Relaxed surfaces of MoTeO6 (P21)

Miller indices refer to the conventional cell with roughly a = 5.2 Å, b = 5.1 Å, c = 7.5 Å, beta = 92.0°. A slab's termination, or an adsorbate's site, needn't be the most stable one. Unless it was free, the lattice is the bulk crystal's, which may come from another functional.

A (111) slab (16 Mo, 96 O and 16 Te atoms), relaxed in r2SCAN+U with the first 46 atoms held:
128
Lattice="8.8253 0 0 3.4861 13.6607 0 0 0 27.4117" pbc="T T F"
O 5.513 2.094 11.514
O 2.844 8.925 11.514
O 3.232 3.52 11.659
O 9.388 10.351 11.659
O 5.928 4.689 12.041
O 3.259 11.519 12.041
O 3.564 6.093 12.254
O 9.72 12.923 12.254
Mo 5.469 6.321 12.381
Mo 11.625 13.151 12.381
Mo 6.917 2.848 12.533
O 9.87 5.003 12.472
Mo 4.247 9.679 12.533
O 7.2 11.834 12.472
O 3.437 1.117 12.879
O 9.593 7.948 12.879
O 0.976 0.011 13.117
O 7.132 6.842 13.117
O 7.499 1.344 13.194
O 4.829 8.174 13.194
O 1.264 2.6 13.706
O 7.42 9.43 13.706
O 7.784 4.012 13.794
O 5.114 10.842 13.794
O 5.429 2.913 14.045
O 2.76 9.743 14.045
Te 2.116 0.974 14.296
Te 9.588 4.386 14.281
Te 8.271 7.804 14.296
Te 6.918 11.216 14.281
O 5.054 5.745 14.407
O 11.21 12.575 14.407
O 2.578 4.74 14.722
O 8.734 11.57 14.722
O 9.122 6.166 14.867
O 6.453 12.996 14.867
O 5.663 0.504 15.248
O 2.993 7.334 15.248
O 3.298 1.908 15.462
O 9.454 8.738 15.462
Mo 5.203 2.136 15.589
Mo 2.534 8.966 15.589
O 0.779 0.818 15.68
Mo 3.982 5.494 15.741
O 6.934 7.649 15.68
Mo 10.137 12.324 15.741
O 9.095 13.421 6.733
O 4.174 4.204 7.103
O 10.47 11.144 7.295
O 8.825 4.402 7.465
O 3.047 7.089 7.509
O 6.038 11.177 7.479
Te 2.452 9.499 7.836
O 8.372 7.414 7.946
O 2.246 0.554 7.951
Te 5.372 2.261 7.985
Te 4.131 5.751 8.03
O 5.838 6.403 8.016
O 11.994 13.249 7.996
Te 10.178 12.912 8.069
O 6.542 3.548 8.709
O 8.926 2.084 8.808
O 6.233 8.873 8.833
O 3.849 10.174 8.847
O 6.368 0.941 8.973
Mo 8.488 3.794 8.985
Mo 5.801 10.591 9.026
Mo 1.126 0.328 9.169
Mo 7.291 7.173 9.198
O 4.008 2.395 9.294
O 10.12 9.188 9.277
O 9.865 12.023 9.697
O 5.039 12.351 9.749
O 1.322 4.277 9.838
O 3.821 5.299 9.794
O 7.757 5.55 9.769
O 7.422 11.083 9.862
O 10.417 6.807 10.479
O 7.69 13.608 10.492
O 1.929 1.348 10.567
O 8.09 8.186 10.59
O 8.381 0.199 10.819
O 5.704 7.052 10.82
Te 3.711 1.739 11.11
Te 2.367 5.155 11.139
Te 9.872 8.57 11.112
Te 8.526 11.988 11.127
O 7.939 3.124 11.175
O 5.278 9.949 11.183
O 9.318 3.774 16.119
O 6.781 10.548 16.112
O 4.246 9.358 16.264
O 6.78 2.657 16.397
O 4.548 3.99 16.415
O 10.698 10.797 16.401
O 4.565 11.889 16.401
O 7.23 5.326 16.743
O 4.835 6.681 16.948
O 11.121 13.415 17.013
O 2.526 5.73 17.194
O 8.735 12.499 17.291
Te 5.331 10.399 17.373
Te 4.182 13.5 17.351
Te 7.964 3.764 17.525
Te 6.608 7.016 17.485
O 6.12 13.558 17.625
O 4.597 1.688 17.735
O 2.298 8.493 17.749
O 8.432 7.683 17.867
O 6.071 8.809 18.116
O 0.843 1.413 18.358
Mo 3.035 1.511 18.546
O 3.862 10.892 18.66
O 2.583 3.315 18.755
Mo 2.127 5.07 18.787
Mo 9.707 8.568 18.763
O 6.47 11.226 18.774
Mo 8.192 11.819 18.801
O 9.177 5.108 18.912
O 5.884 4.329 19.019
O 4.011 12.272 18.982
O 9.233 10.334 19.124
O 6.447 6.341 19.174
O 2.931 5.847 20.044
O 3.309 1.069 20.131
O 5.889 3.844 20.134
O 8.511 12.846 20.077
O 10.017 7.842 20.234

A (102) slab (8 Mo, 48 O and 8 Te atoms), relaxed in r2SCAN+U:
64
Lattice="5.0897 0 0 0 13.1477 0 0 0 25.1437" pbc="T T F"
O 4.441 9.551 6.224
O 3.38 2.559 6.384
O 0.283 4.361 7.426
O 1.823 6.597 7.473
O 0.634 0.014 7.594
O 2.197 11.011 7.662
Mo 3.961 3.263 7.782
Te 3.746 9.996 7.785
O 2.726 4.288 8.484
Mo 1.136 5.618 8.644
O 3.201 8.599 8.831
O 4.481 2.05 9.042
O 4.824 10.888 8.993
Te 1.247 12.231 8.973
O 4.801 6.522 9.144
O 2.943 13.122 9.254
O 2.271 6.504 10.077
O 0.728 4.324 10.288
O 1.85 10.962 10.374
Mo 3.613 7.542 10.541
O 0.226 8.707 10.544
O 0.353 13.109 10.454
Te 3.861 1.035 10.553
O 2.29 2.156 10.609
O 2.797 8.755 11.494
Mo 0.976 9.878 11.638
O 4.804 2.191 11.749
Te 1.281 3.35 11.753
O 4.377 6.52 11.852
O 2.903 4.358 12.033
O 3.264 13.139 11.998
O 4.753 10.91 12.083
O 0.359 4.371 13.111
O 0.719 8.738 13.146
O 2.208 10.966 13.061
O 1.832 2.209 13.292
Te 3.826 5.379 13.39
O 2.26 6.538 13.394
Mo 3.521 11.999 13.505
O 0.252 13.122 13.649
O 4.835 6.573 14.535
O 2.771 0.022 14.6
Mo 1.068 1.187 14.603
Te 1.316 7.694 14.591
O 2.898 8.768 14.689
O 4.395 10.915 14.77
O 3.273 4.405 14.855
O 4.815 2.225 15.067
O 0.398 8.754 15.89
O 2.256 2.207 16
O 1.936 6.679 16.102
Te 3.792 9.646 16.171
O 2.279 10.989 16.151
O 0.656 0.13 16.313
Mo 3.681 3.111 16.499
O 0.182 4.441 16.659
Mo 1.416 5.466 17.361
Te 1.201 11.881 17.359
O 3.179 8.715 17.55
O 4.742 10.866 17.482
O 4.368 2.132 17.671
O 2.828 4.368 17.717
O 0.835 6.17 18.76
O 1.896 12.325 18.919

A (111) slab (8 Mo, 48 O and 8 Te atoms), relaxed in r2SCAN+U with the first 26 atoms held:
64
Lattice="7.3335 0 0 3.2126 8.2198 0 0 0 26.9002" pbc="T T F"
Te 3.396 4.096 11.088
Te 7.058 4.078 11.073
O 4.142 0.35 11.199
O 7.39 5.897 11.514
O 5.231 4.292 11.659
O 5.124 7.228 12.041
O 2.956 5.538 12.254
Mo 3.437 7.395 12.381
O 3.054 2.794 12.472
Mo 7.199 7.479 12.533
O 7.544 3.608 12.879
O 7.678 0.913 13.117
O 8.812 7.473 13.194
O 5.372 2.124 13.706
O 3.218 0.49 13.794
O 6.597 6.117 14.045
Te 3.526 2.307 14.281
Te 7.197 2.325 14.296
O 3.822 6.799 14.407
O 3.857 4.126 14.722
O 1.699 2.521 14.867
O 8.926 5.458 15.248
O 6.757 3.767 15.462
Mo 7.238 5.624 15.589
O 6.855 1.023 15.68
Mo 3.666 5.708 15.741
O 2.483 5.101 6.578
O 3.244 1.563 7.431
O 4.99 5.654 7.358
O 7.619 2.338 7.903
Te 6.962 5.839 7.917
Te 3.217 5.948 7.994
O 3.471 7.805 8.009
O 8.782 6.177 8.748
O 5.435 0.871 8.813
O 6.464 7.402 8.839
Mo 3.672 1.066 8.964
Mo 7.434 1.19 9.098
O 6.554 4.598 9.294
O 1.765 1.056 9.746
O 3.797 5.397 9.723
O 3.839 2.756 9.858
O 1.57 3.9 10.518
O 6.768 2.286 10.564
O 10.192 7.883 10.845
O 4.06 1.913 16.159
O 7.374 7.367 16.303
O 5.286 5.672 16.435
O 1.854 0.592 16.66
O 2.948 6.891 17.055
O 2.896 4.331 17.235
Te 3.635 0.546 17.431
Te 7.4 0.516 17.442
O 7.644 5.252 17.813
O 5.489 0.689 18.147
O 7.695 2.38 18.256
Mo 3.459 3.702 18.746
O 5.668 7.501 18.796
O 3.177 1.916 18.859
O 5.252 4.021 18.891
Mo 7.092 3.985 18.866
O 4.581 8.153 19.192
O 2.687 4.493 20.009
O 7.523 4.272 20.458

A (101) slab (6 Mo, 36 O and 6 Te atoms), relaxed in r2SCAN+U:
48
Lattice="5.0897 0 0 0 9.1949 0 0 0 26.9763" pbc="T T F"
O 0.553 1.572 6.938
O 3.192 5.87 7.003
O 2.017 3.808 8.079
Mo 3.48 5.089 8.447
Te 1.123 2.213 8.473
O 0.049 5.945 8.805
O 2.791 1.407 8.957
O 4.564 3.399 9.14
O 1.584 8.126 9.285
O 2.651 5.837 9.775
O 0.268 1.167 9.876
Mo 0.871 6.898 10.178
Te 3.775 2.078 10.49
O 2.208 3.153 10.846
O 4.591 7.683 10.96
O 0.602 5.229 11.384
O 3.149 0.647 11.476
O 2.064 7.442 11.865
O 4.712 2.807 11.966
Te 1.205 3.863 12.441
Mo 3.414 8.271 12.576
O 2.817 4.775 12.943
O 0.12 0.13 13.031
O 1.742 2.32 13.451
O 4.287 6.875 13.525
O 2.665 9.065 13.945
O 0.272 4.42 14.034
Mo 0.869 0.924 14.401
Te 3.75 5.332 14.536
O 2.167 6.388 15.011
O 4.608 1.753 15.111
O 0.604 8.548 15.501
O 3.147 3.965 15.593
O 2.046 1.512 16.016
O 4.753 6.042 16.131
Te 1.23 7.117 16.486
Mo 3.416 2.297 16.798
O 2.813 8.028 17.1
O 0.106 3.358 17.201
O 4.129 1.069 17.691
O 2.019 5.796 17.836
O 0.246 7.788 18.02
O 2.594 3.25 18.171
Mo 0.935 4.106 18.529
Te 3.668 6.982 18.504
O 4.562 5.387 18.897
O 0.647 3.325 19.973
O 3.098 7.623 20.038

A (10-2) slab (8 Mo, 48 O and 8 Te atoms), relaxed in r2SCAN+U:
64
Lattice="5.0897 0 0 0 12.4137 0 0 0 26.5504" pbc="T T F"
O 1.422 5.494 6.506
O 1.202 11.99 6.723
O 4.443 8.242 7.931
O 3.204 2.002 7.962
Te 1.363 4.934 8.177
Mo 1.171 11.28 8.232
O 2.184 9.759 8.259
O 0.382 3.393 8.46
O 4.615 10.812 8.627
O 3.039 4.608 8.923
Mo 3.661 8.989 9.211
Te 3.809 2.792 9.432
O 0.662 6.15 9.352
O 1.91 12.38 9.501
O 2.766 7.639 9.934
O 4.835 1.313 10.113
O 0.255 8.612 10.325
O 2.248 2.432 10.59
O 3.276 10.141 10.9
O 4.415 3.868 10.953
Mo 1.05 7.213 11.047
Te 1.315 0.851 11.114
O 2.223 5.49 11.498
O 0.388 11.638 11.577
O 4.803 6.405 11.791
O 2.911 0.257 12.014
Mo 3.526 4.74 12.381
Te 3.844 11.026 12.424
O 1.847 8.007 12.497
O 0.72 1.731 12.667
O 2.773 3.363 13.141
O 4.829 9.508 13.072
O 0.228 4.256 13.409
O 2.285 10.525 13.479
O 3.265 5.888 13.883
Te 1.299 9.007 14.127
O 4.391 12.026 14.054
Mo 0.982 2.879 14.169
O 0.366 7.362 14.536
O 2.258 1.214 14.759
O 2.933 8.395 14.974
O 4.768 2.129 15.053
Te 3.86 6.768 15.437
Mo 3.595 0.406 15.503
O 1.87 3.751 15.597
O 0.731 9.892 15.65
O 4.793 5.187 15.96
O 2.8 11.421 16.225
O 2.291 6.306 16.437
O 0.221 12.394 16.616
O 4.455 7.652 17.049
Te 1.264 4.827 17.119
O 3.207 1.469 17.198
Mo 1.116 11.044 17.339
O 0.494 3.011 17.628
O 2.07 9.221 17.923
O 2.927 4.226 18.09
Mo 3.716 8.753 18.318
O 4.729 10.274 18.292
Te 3.908 2.685 18.373
O 0.659 5.617 18.588
O 1.899 11.79 18.619
O 3.747 8.043 19.828
O 3.966 2.125 20.044
